Relaxed surfaces of SnGeSiO6 (P42nm)

Miller indices refer to the conventional cell with roughly a = 4.5 Å, c = 8.7 Å. A slab's termination, or an adsorbate's site, needn't be the most stable one. Unless it was free, the lattice is the bulk crystal's, which may come from another functional.

A (101) slab (6 Ge, 36 O, 6 Si and 6 Sn atoms), relaxed in r2SCAN with the first 18 atoms held:
54
Lattice="4.4599 0 0 0 9.7981 0 0 0 25.269" pbc="T T F"
O 0.876 4.721 11.111
O 1.354 9.62 11.111
Si 0 3.163 11.299
Si 2.23 8.062 11.299
O 3.665 1.559 11.372
O 3.025 6.459 11.372
O 1.293 2.65 12.489
O 0.937 7.549 12.489
Sn 2.23 0.853 12.623
Sn 0 5.752 12.623
O 3.584 3.923 12.672
O 3.106 8.822 12.672
O 0.795 0.253 13.928
Ge 2.23 3.437 13.943
O 1.435 5.152 13.928
Ge 0 8.336 13.943
O 3.167 1.797 14.158
O 3.523 6.696 14.158
O 1.755 1.634 6.994
O 0.474 6.533 6.994
O 3.651 3.896 7.212
O 3.039 8.795 7.212
Si 2.273 0.29 7.726
Si 4.417 5.189 7.726
Sn 2.349 2.927 8.437
Sn 4.341 7.826 8.437
O 1.277 4.648 8.577
O 0.953 9.547 8.577
O 3.234 1.116 8.826
O 3.456 6.015 8.826
O 0.865 2.282 9.933
O 1.365 7.181 9.933
Ge 0.043 0.574 10.045
Ge 2.187 5.473 10.045
O 3.184 3.82 10.137
O 3.506 8.719 10.137
O 0.901 2.692 15.124
O 1.329 7.591 15.124
Si 4.412 1.126 15.218
Si 2.278 6.025 15.218
O 3.115 4.43 15.343
O 3.575 9.329 15.343
O 1.126 0.554 16.401
O 1.104 5.453 16.401
O 3.552 1.944 16.578
O 3.138 6.843 16.578
Sn 0.097 3.699 16.753
Sn 2.133 8.598 16.753
Ge 2.159 1.444 17.591
Ge 0.07 6.343 17.591
O 1.396 2.871 18.098
O 0.834 7.77 18.098
O 3.922 4.879 18.278
O 2.768 9.778 18.278

A (100) slab (6 Ge, 36 O, 6 Si and 6 Sn atoms), relaxed in r2SCAN:
54
Lattice="4.4599 0 0 0 8.7242 0 0 0 27.3045" pbc="T T F"
O 0.527 1.603 6.992
O 0.544 7.011 7.108
O 0.872 4.431 7.273
Sn 4.443 8.706 8.033
Ge 0.187 2.967 8.079
Si 0.229 5.745 8.131
O 3.606 4.458 8.763
O 3.414 1.547 8.941
O 3.462 7.15 8.927
O 1.281 5.91 9.445
O 1.383 0.081 9.513
O 1.343 2.786 9.482
Si 2.25 1.461 10.283
Sn 2.318 4.382 10.325
Ge 2.257 7.31 10.314
O 3.04 0.094 11.099
O 3.163 2.764 11.162
O 3.222 5.93 11.247
O 0.981 1.56 11.614
O 0.848 4.443 11.742
O 0.923 7.147 11.673
Sn 0.031 0.025 12.534
Ge 0.046 2.924 12.537
Si 0.044 5.838 12.539
O 3.7 4.442 13.324
O 3.62 7.143 13.409
O 3.556 1.563 13.471
O 1.326 5.925 13.834
O 1.39 2.781 13.895
O 1.47 0.08 13.981
Si 2.274 1.476 14.765
Sn 2.261 4.388 14.77
Ge 2.276 7.286 14.768
O 3.078 0.081 15.562
O 3.153 2.785 15.631
O 3.211 5.922 15.691
O 0.992 1.568 16.058
O 0.933 7.126 16.142
O 0.81 4.456 16.205
Sn 0.088 0.02 16.979
Ge 0.027 2.948 16.991
Si 0.02 5.823 17.021
O 3.613 4.443 17.792
O 3.573 7.148 17.822
O 3.511 1.548 17.859
O 1.232 2.788 18.378
O 1.184 5.909 18.364
O 1.376 0.096 18.542
Si 2.459 1.383 19.174
Ge 2.417 7.329 19.225
Sn 2.213 4.344 19.272
O 3.102 0.069 20.032
O 2.774 2.649 20.196
O 2.757 5.965 20.313

A (201) slab (10 Ge, 60 O, 10 Si and 10 Sn atoms), relaxed in r2SCAN with the first 37 atoms held:
90
Lattice="4.4599 0 0 0 18.0093 0 0 0 26.5385" pbc="T T F"
O 1.293 12.761 11.101
Ge 0 0.618 11.266
O 3.025 6.672 11.332
O 0.876 4.919 11.461
Sn 2.23 11.037 11.628
O 3.523 17.075 11.837
Si 0 3.442 11.988
O 1.435 15.518 11.953
O 3.106 9.264 12.079
O 0.937 7.982 12.181
Ge 2.23 13.849 12.346
O 3.665 1.894 12.412
O 1.354 0.141 12.541
Sn 0 6.259 12.708
O 3.167 12.296 12.917
O 0.795 10.74 13.033
Si 2.23 16.673 13.068
O 3.584 4.485 13.159
O 1.293 3.204 13.261
Ge 0 9.07 13.426
O 3.025 15.125 13.493
O 0.876 13.372 13.621
Sn 2.23 1.48 13.788
O 3.523 7.518 13.997
O 1.435 5.961 14.113
Si 0 11.894 14.148
O 3.106 17.716 14.239
O 0.937 16.435 14.341
Ge 2.23 4.292 14.507
O 3.665 10.346 14.573
O 1.354 8.593 14.702
Sn 0 14.711 14.868
O 3.167 2.74 15.077
O 0.795 1.183 15.193
Si 2.23 7.116 15.229
O 3.584 12.938 15.32
O 1.293 11.656 15.422
O 0.407 5.959 7.068
O 0.493 9.27 7.704
O 3.597 3.371 7.805
Si 4.372 4.738 8.049
O 1.718 1.011 8.111
Sn 0.005 7.484 8.353
O 0.817 11.867 8.686
O 3.418 5.778 8.945
O 3.018 16.501 8.948
O 1.252 4.361 8.964
Ge 0.14 10.288 9.131
O 0.545 14.358 9.14
Si 2.225 17.854 9.131
Sn 2.302 2.602 9.208
O 3.373 8.66 9.602
O 1.349 7.078 9.814
Si 0.178 12.933 9.854
O 3.175 0.926 10.01
O 0.901 17.511 10.069
O 3.574 11.48 10.165
Ge 2.201 5.403 10.279
O 1.299 9.689 10.415
Sn 4.294 15.741 10.371
O 3.173 3.841 10.674
O 0.834 2.302 10.813
Si 2.217 8.225 10.906
O 3.487 13.987 10.973
Ge 4.458 17.527 15.563
O 3.086 5.539 15.686
O 0.892 3.782 15.876
Sn 2.127 9.983 16.09
O 3.459 15.99 16.097
Si 4.408 2.301 16.257
O 3.094 8.178 16.346
O 1.342 14.399 16.373
O 1.054 6.765 16.467
O 3.538 0.757 16.681
Ge 2.406 12.798 16.691
O 1.178 17 16.911
Sn 0.065 5.122 17.235
Si 2.402 15.461 17.305
Ge 0.034 7.917 17.431
O 2.843 11.282 17.422
O 3.531 3.325 17.466
O 1.081 1.876 17.557
O 0.822 9.4 17.585
O 3.075 14.025 17.825
Sn 2.227 0.2 18.133
O 3.915 6.62 18.438
Ge 2.108 2.993 18.512
O 1.349 4.499 18.734
O 2.74 16.39 18.653
O 2.64 1.63 19.498

A (110) slab (8 Ge, 48 O, 8 Si and 8 Sn atoms), relaxed in r2SCAN:
72
Lattice="6.3073 0 0 0 8.7242 0 0 0 26.3922" pbc="T T F"
O 0 5.959 7.075
O 0 0.097 7.2
O 0 2.742 7.172
Si 0 1.46 8.227
Ge 0 7.314 8.201
O 1.921 1.586 8.287
O 4.386 1.586 8.287
Sn 0 4.383 8.25
O 1.986 7.079 8.338
O 4.321 7.079 8.338
O 2.055 4.455 8.439
O 4.252 4.455 8.439
Sn 3.154 8.722 8.512
Ge 3.154 2.948 8.672
Si 3.154 5.811 8.723
O 0 0.086 9.486
O 0 2.785 9.646
O 0 5.891 9.744
O 3.154 5.898 10.389
O 3.154 0.069 10.518
O 3.154 2.794 10.457
Sn 0 0.015 11.504
Ge 0 2.912 11.49
Si 0 5.83 11.481
O 1.34 1.542 11.595
O 4.968 1.542 11.595
O 1.132 4.432 11.616
O 5.175 4.432 11.616
O 1.251 7.143 11.583
O 5.056 7.143 11.583
Si 3.154 1.454 11.692
Ge 3.154 7.298 11.713
Sn 3.154 4.373 11.788
O 3.154 0.078 12.803
O 3.154 2.733 12.922
O 3.154 5.951 13.007
O 0 5.951 13.385
O 0 2.733 13.47
O 0 0.078 13.59
Sn 0 4.373 14.605
Si 0 1.454 14.7
Ge 0 7.298 14.68
O 1.814 1.542 14.797
O 4.493 1.542 14.797
O 2.021 4.432 14.776
O 4.286 4.432 14.776
O 1.902 7.143 14.809
O 4.405 7.143 14.809
Sn 3.154 0.015 14.888
Ge 3.154 2.912 14.902
Si 3.154 5.83 14.911
O 0 0.069 15.874
O 0 2.794 15.935
O 0 5.898 16.004
O 3.154 5.891 16.648
O 3.154 2.785 16.746
O 3.154 0.086 16.906
Ge 0 2.948 17.721
Si 0 5.811 17.669
Sn 0 8.722 17.88
O 1.098 4.455 17.954
O 5.209 4.455 17.954
O 1.232 1.586 18.105
O 5.075 1.586 18.105
Sn 3.154 4.383 18.142
O 1.167 7.079 18.054
O 5.14 7.079 18.054
Si 3.154 1.46 18.165
Ge 3.154 7.314 18.191
O 3.154 0.097 19.192
O 3.154 2.742 19.221
O 3.154 5.959 19.317
